Relaxed structures from a DFT study of CHC(C)OH adsorbed on Cu(111)

They can include metastable forms and reference structures, such as a clean host or a free molecule. Learned potentials proposed many of the starting structures, and made any amorphous part.

A slab (C3Cu64H2O), relaxed in rev-vdW-DF2 with the first 32 atoms held:
70
Lattice="10.2041 0 0 -5.102 8.837 0 0 0 22.5" pbc="T T F"
Cu 1.276 0.736 6
Cu 3.826 0.736 6
Cu 6.378 0.736 6
Cu 8.929 0.736 6
Cu 0 2.946 6
Cu 2.551 2.946 6
Cu 5.102 2.946 6
Cu 7.653 2.946 6
Cu -1.276 5.155 6
Cu 1.275 5.155 6
Cu 3.826 5.155 6
Cu 6.378 5.155 6
Cu -2.551 7.364 6
Cu 0 7.364 6
Cu 2.551 7.364 6
Cu 5.102 7.364 6
Cu 0 0 8.083
Cu 2.551 0 8.083
Cu 5.102 0 8.083
Cu 7.653 0 8.083
Cu -1.276 2.209 8.083
Cu 1.275 2.209 8.083
Cu 3.826 2.209 8.083
Cu 6.378 2.209 8.083
Cu -2.551 4.418 8.083
Cu 0 4.418 8.083
Cu 2.551 4.418 8.083
Cu 5.102 4.418 8.083
Cu -3.827 6.628 8.083
Cu -1.276 6.628 8.083
Cu 1.276 6.628 8.083
Cu 3.826 6.628 8.083
Cu -0.035 1.486 10.149
Cu 5.073 1.489 10.146
Cu 3.795 3.703 10.143
Cu -2.567 5.919 10.13
Cu -3.856 8.11 10.149
Cu -1.286 8.119 10.126
Cu 1.252 8.104 10.133
Cu 3.787 8.119 10.138
Cu 2.528 1.488 10.156
Cu 7.619 1.522 10.19
Cu -1.31 3.7 10.156
Cu 1.249 3.7 10.152
Cu 6.352 3.699 10.173
Cu -0.043 5.895 10.168
Cu 2.55 5.889 10.188
Cu 5.068 5.9 10.162
Cu 3.784 0.737 12.195
Cu 6.338 0.721 12.195
Cu 1.23 0.754 12.219
Cu 8.884 0.75 12.217
Cu -0.021 2.946 12.198
Cu 2.476 2.944 12.202
Cu 5.028 2.876 12.207
Cu 1.224 5.171 12.207
Cu 6.388 5.325 12.169
Cu -2.56 7.447 12.176
Cu -0.036 7.375 12.207
Cu 2.499 7.38 12.22
Cu 5.036 7.44 12.194
Cu 7.655 2.936 12.349
Cu -1.328 5.174 12.282
Cu 3.757 5.186 12.392
C 5.119 4.349 13.411
C 7.567 4.308 13.796
C 6.244 4.54 14.267
H -1.869 4.617 14.527
O 6.078 5.074 15.508
H 5.118 5.202 15.648

A slab (C3Cu64H2O), relaxed in rev-vdW-DF2 with the first 32 atoms held:
70
Lattice="10.2041 0 0 -5.102 8.837 0 0 0 22.5" pbc="T T F"
Cu 1.276 0.736 6
Cu 3.826 0.736 6
Cu 6.378 0.736 6
Cu 8.929 0.736 6
Cu 0 2.946 6
Cu 2.551 2.946 6
Cu 5.102 2.946 6
Cu 7.653 2.946 6
Cu -1.276 5.155 6
Cu 1.275 5.155 6
Cu 3.826 5.155 6
Cu 6.378 5.155 6
Cu -2.551 7.364 6
Cu 0 7.364 6
Cu 2.551 7.364 6
Cu 5.102 7.364 6
Cu 0 0 8.083
Cu 2.551 0 8.083
Cu 5.102 0 8.083
Cu 7.653 0 8.083
Cu -1.276 2.209 8.083
Cu 1.275 2.209 8.083
Cu 3.826 2.209 8.083
Cu 6.378 2.209 8.083
Cu -2.551 4.418 8.083
Cu 0 4.418 8.083
Cu 2.551 4.418 8.083
Cu 5.102 4.418 8.083
Cu -3.827 6.628 8.083
Cu -1.276 6.628 8.083
Cu 1.276 6.628 8.083
Cu 3.826 6.628 8.083
Cu 5.084 1.49 10.148
Cu -1.31 3.7 10.14
Cu 1.253 3.7 10.146
Cu 6.341 3.698 10.136
Cu -2.592 5.909 10.128
Cu 5.061 5.913 10.138
Cu -3.858 8.118 10.132
Cu -1.302 8.113 10.146
Cu -0.029 1.504 10.152
Cu 2.523 1.504 10.178
Cu 7.649 1.471 10.182
Cu 3.777 3.688 10.163
Cu -0.011 5.893 10.175
Cu 2.514 5.899 10.165
Cu 1.25 8.115 10.151
Cu 3.802 8.138 10.171
Cu 1.274 0.686 12.199
Cu 3.821 0.743 12.201
Cu 6.345 0.746 12.224
Cu 5.061 2.96 12.206
Cu 7.564 2.98 12.196
Cu -0.111 3.098 12.202
Cu -1.359 5.233 12.187
Cu 3.809 5.188 12.196
Cu 6.33 5.176 12.204
Cu 5.059 7.347 12.209
Cu -2.58 7.379 12.191
Cu -0.028 7.383 12.219
Cu 2.51 7.385 12.199
Cu 2.546 2.997 12.339
Cu 1.239 5.179 12.291
Cu 8.861 0.741 12.396
C 0.062 1.498 13.42
C 1.361 3.526 13.848
C 0.497 2.507 14.329
H 1.518 4.359 14.557
O -0.044 2.507 15.577
H 0.286 3.287 16.063

A slab (C3Cu64H2O), relaxed in rev-vdW-DF2 with the first 32 atoms held:
70
Lattice="10.2041 0 0 -5.102 8.837 0 0 0 22.5" pbc="T T F"
Cu 1.276 0.736 6
Cu 3.826 0.736 6
Cu 6.378 0.736 6
Cu 8.929 0.736 6
Cu 0 2.946 6
Cu 2.551 2.946 6
Cu 5.102 2.946 6
Cu 7.653 2.946 6
Cu -1.276 5.155 6
Cu 1.275 5.155 6
Cu 3.826 5.155 6
Cu 6.378 5.155 6
Cu -2.551 7.364 6
Cu 0 7.364 6
Cu 2.551 7.364 6
Cu 5.102 7.364 6
Cu 0 0 8.083
Cu 2.551 0 8.083
Cu 5.102 0 8.083
Cu 7.653 0 8.083
Cu -1.276 2.209 8.083
Cu 1.275 2.209 8.083
Cu 3.826 2.209 8.083
Cu 6.378 2.209 8.083
Cu -2.551 4.418 8.083
Cu 0 4.418 8.083
Cu 2.551 4.418 8.083
Cu 5.102 4.418 8.083
Cu -3.827 6.628 8.083
Cu -1.276 6.628 8.083
Cu 1.276 6.628 8.083
Cu 3.826 6.628 8.083
Cu -0.02 1.492 10.131
Cu 2.531 1.491 10.139
Cu -1.306 3.695 10.147
Cu 1.245 3.696 10.133
Cu -2.588 5.908 10.149
Cu -3.846 8.114 10.133
Cu 1.243 8.11 10.147
Cu 3.814 8.127 10.133
Cu 5.082 1.474 10.164
Cu 7.61 1.475 10.169
Cu 3.79 3.72 10.173
Cu 6.348 3.695 10.153
Cu -0.031 5.919 10.184
Cu 2.521 5.918 10.156
Cu 5.051 5.889 10.18
Cu -1.284 8.099 10.168
Cu 1.238 0.751 12.202
Cu 3.76 0.766 12.204
Cu 8.93 0.816 12.187
Cu 2.505 2.923 12.196
Cu -0.058 2.957 12.187
Cu 5.065 2.96 12.202
Cu 7.601 2.965 12.22
Cu 1.179 5.093 12.217
Cu -1.349 5.162 12.203
Cu 6.334 5.16 12.225
Cu -2.591 7.372 12.211
Cu 5.121 7.397 12.194
Cu 2.607 7.511 12.179
Cu 6.341 0.75 12.296
Cu 3.804 5.165 12.386
Cu -0.074 7.408 12.352
C 2.4 5.916 13.421
C 1.152 8.013 13.811
C 1.998 6.975 14.289
H 1.038 8.835 14.539
O 2.524 7.079 15.538
H 3.109 6.307 15.68

A slab (C3Cu64H2O), relaxed in rev-vdW-DF2 with the first 32 atoms held:
70
Lattice="10.2041 0 0 -5.102 8.837 0 0 0 22.5" pbc="T T F"
Cu 1.276 0.736 6
Cu 3.826 0.736 6
Cu 6.378 0.736 6
Cu 8.929 0.736 6
Cu 0 2.946 6
Cu 2.551 2.946 6
Cu 5.102 2.946 6
Cu 7.653 2.946 6
Cu -1.276 5.155 6
Cu 1.275 5.155 6
Cu 3.826 5.155 6
Cu 6.378 5.155 6
Cu -2.551 7.364 6
Cu 0 7.364 6
Cu 2.551 7.364 6
Cu 5.102 7.364 6
Cu 0 0 8.083
Cu 2.551 0 8.083
Cu 5.102 0 8.083
Cu 7.653 0 8.083
Cu -1.276 2.209 8.083
Cu 1.275 2.209 8.083
Cu 3.826 2.209 8.083
Cu 6.378 2.209 8.083
Cu -2.551 4.418 8.083
Cu 0 4.418 8.083
Cu 2.551 4.418 8.083
Cu 5.102 4.418 8.083
Cu -3.827 6.628 8.083
Cu -1.276 6.628 8.083
Cu 1.276 6.628 8.083
Cu 3.826 6.628 8.083
Cu -0.018 1.498 10.129
Cu 2.529 1.506 10.126
Cu 5.08 1.488 10.146
Cu 3.788 3.71 10.137
Cu -2.585 5.901 10.147
Cu 5.066 5.894 10.137
Cu -3.859 8.115 10.146
Cu 1.248 8.103 10.142
Cu 7.624 1.487 10.18
Cu -1.308 3.69 10.163
Cu 1.222 3.696 10.167
Cu 6.379 3.68 10.19
Cu -0.027 5.904 10.154
Cu 2.515 5.937 10.182
Cu -1.3 8.118 10.151
Cu 3.789 8.12 10.157
Cu 9.028 0.75 12.178
Cu 1.299 0.753 12.171
Cu 3.767 0.763 12.194
Cu 6.242 0.755 12.212
Cu 2.498 2.976 12.209
Cu 5.025 2.986 12.198
Cu -1.326 5.195 12.195
Cu 1.224 5.17 12.203
Cu 3.772 5.175 12.218
Cu 6.33 5.176 12.214
Cu 5.088 7.344 12.186
Cu -2.594 7.379 12.219
Cu -0.076 7.356 12.212
Cu -0.047 2.963 12.286
Cu 7.607 3.012 12.355
Cu 2.5 7.349 12.378
C 7.572 0.105 13.408
C 8.69 2.246 13.839
C 8.248 0.979 14.309
H -0.874 2.794 14.553
O 8.541 0.498 15.548
H 9.059 1.169 16.032
